Relaxed surfaces of Mg2CdZnS4 (Pmn21)

Miller indices refer to the conventional cell with roughly a = 8.0 Å, b = 6.9 Å, c = 6.5 Å. A slab's termination, or an adsorbate's site, needn't be the most stable one. Unless it was free, the lattice is the bulk crystal's, which may come from another functional.

A (010) slab (4 Cd, 8 Mg, 16 S and 4 Zn atoms), relaxed in r2SCAN+rVV10:
32
Lattice="6.4724 0 0 0 7.9989 0 0 0 26.0422" pbc="T T F"
S 3.835 0 7.066
S 4.082 3.999 7.2
Cd 6.132 0 7.775
Zn 6.156 3.999 7.893
Mg 3.299 2 8.288
Mg 3.299 5.999 8.288
S 0.827 2.108 8.478
S 0.827 5.891 8.478
S 4.095 1.893 10.658
S 4.095 6.106 10.658
Mg 0.063 2.01 10.821
Mg 0.063 5.989 10.821
S 0.973 0 11.818
Zn 3.317 0 11.78
Cd 3.326 3.999 11.842
S 0.777 3.999 12.021
S 4.013 0 14.021
Cd 0.09 0 14.201
S 4.209 3.999 14.224
Zn 0.081 3.999 14.262
Mg 3.299 1.99 15.221
Mg 3.299 6.009 15.221
S 0.858 2.107 15.384
S 0.858 5.892 15.384
S 4.063 1.891 17.564
S 4.063 6.108 17.564
Mg 0.063 2 17.754
Mg 0.063 5.999 17.754
Zn 2.92 0 18.149
Cd 2.896 3.999 18.267
S 0.845 0 18.842
S 0.598 3.999 18.977

A (110) slab (4 Cd, 8 Mg, 16 S and 4 Zn atoms), relaxed in r2SCAN+rVV10 with the first 13 atoms held:
32
Lattice="6.4724 0 0 0 10.5511 0 0 0 24.0316" pbc="T T F"
S 3.927 6.748 10.175
Cd 6.471 6.792 10.226
Cd 3.235 2.304 11.141
S 0.691 2.348 11.192
Mg 6.472 0.037 11.555
S 4.029 10.491 11.625
Mg 3.235 6.044 12.406
S 0.793 5.96 12.492
S 4.13 3.846 12.934
Zn 6.464 3.8 12.881
S 0.893 9.737 13.65
Zn 3.228 9.783 13.703
S 4.029 7.623 14.092
S 0.688 1.582 7.179
Mg 2.993 1.333 7.593
S 4.082 9.794 7.61
Zn 6.198 10.328 8.067
S 0.808 5.368 8.326
S 4.021 3.142 8.85
Mg 0.04 3.163 8.9
Zn 2.895 5.123 8.969
Mg 3.252 9.064 9.744
S 0.792 9.176 9.746
Mg 0.005 7.544 14.229
Cd 6.153 0.875 14.995
S 0.801 3.106 14.981
Mg 3.272 2.897 15.093
S 3.813 0.578 15.493
Cd 2.954 6.379 16.006
Mg 6.185 4.764 16.379
S 0.618 6.938 16.473
S 3.941 4.337 16.928

A (100) slab (4 Cd, 8 Mg, 16 S and 4 Zn atoms), relaxed in r2SCAN+rVV10 with the first 16 atoms held:
32
Lattice="6.4724 0 0 0 6.8806 0 0 0 28.4864" pbc="T T F"
S 3.927 1.049 11.189
Cd 6.471 1.116 11.189
S 0.893 5.632 11.189
Zn 3.228 5.703 11.189
S 4.029 4.589 13.081
Mg 3.235 2.281 13.178
Mg 6.472 4.599 13.2
S 0.793 2.292 13.297
S 4.13 1.248 15.189
Zn 6.464 1.178 15.189
S 0.691 5.831 15.189
Cd 3.235 5.764 15.189
S 0.793 2.292 17.08
Mg 3.235 2.281 17.199
Mg 6.472 4.599 17.178
S 4.029 4.589 17.297
S 4.112 1.354 7.09
S 0.622 5.73 7.087
Cd 2.977 6.131 7.597
Zn 6.204 0.82 7.654
S 0.817 2.269 9.076
Mg 0.019 4.588 9.128
Mg 3.281 2.298 9.152
S 4.042 4.608 9.304
Cd 0.022 1.13 19.242
S 3.926 1.062 19.198
S 0.899 5.624 19.192
Zn 3.264 5.68 19.256
Mg 2.99 2.566 20.844
Mg 6.264 4.291 20.859
S 3.966 4.696 21.22
S 0.727 2.193 21.407

A (120) slab (8 Cd, 16 Mg, 32 S and 8 Zn atoms), relaxed in r2SCAN+rVV10:
64
Lattice="6.4724 0 0 0 17.4147 0 0 0 26.6736" pbc="T T F"
S 3.876 15.037 7.092
S 0.761 0.246 7.425
Cd 6.192 15.459 7.706
S 4.013 4.622 7.886
Mg 3.001 17.079 7.872
S 0.921 6.967 8.117
Mg 6.293 4.904 8.472
Zn 3.019 6.461 8.703
S 4.131 11.402 8.745
Mg 3.319 13.653 8.991
S 0.837 13.704 9.171
Zn 6.21 11.72 9.384
Mg 0.063 0.986 9.61
S 4.08 0.826 9.697
Cd 3.302 3.247 9.86
S 0.744 3.293 10.022
Cd 0.061 7.827 10.301
S 3.971 7.741 10.363
Mg 3.302 10.103 10.576
S 0.844 10.221 10.696
S 4.075 14.737 11.131
Mg 0.055 14.708 11.286
S 0.944 16.964 11.404
Zn 3.288 16.921 11.47
Zn 0.05 4.154 12.093
S 4.183 4.175 12.073
S 0.842 6.347 12.272
Mg 3.291 6.43 12.315
S 4.079 10.867 12.8
Mg 0.05 11.002 12.881
Cd 3.307 13.276 13.069
S 0.751 13.332 13.17
S 3.988 0.409 13.503
Cd 0.071 0.465 13.605
Mg 3.286 2.738 13.793
S 0.843 2.873 13.874
Mg 0.055 7.31 14.358
S 4.079 7.393 14.402
S 0.946 9.566 14.601
Zn 3.286 9.587 14.581
Zn 0.052 14.235 15.203
S 4.18 14.192 15.27
Mg 3.292 16.448 15.387
S 0.838 16.418 15.543
S 4.081 3.519 15.978
Mg 0.066 3.638 16.098
S 0.735 6 16.31
Cd 3.297 5.913 16.373
S 3.98 10.447 16.652
Cd 0.066 10.494 16.813
S 0.844 12.915 16.977
Mg 3.299 12.755 17.064
Zn 2.973 2.021 17.29
S 4.073 0.036 17.502
Mg 0.083 0.087 17.682
S 0.894 2.339 17.929
Zn 6.255 7.28 17.97
Mg 3.057 8.837 18.201
S 4.157 6.774 18.557
S 0.777 9.119 18.787
Mg 6.237 14.076 18.802
Cd 2.956 15.696 18.968
S 3.998 13.495 19.249
S 0.64 16.118 19.582
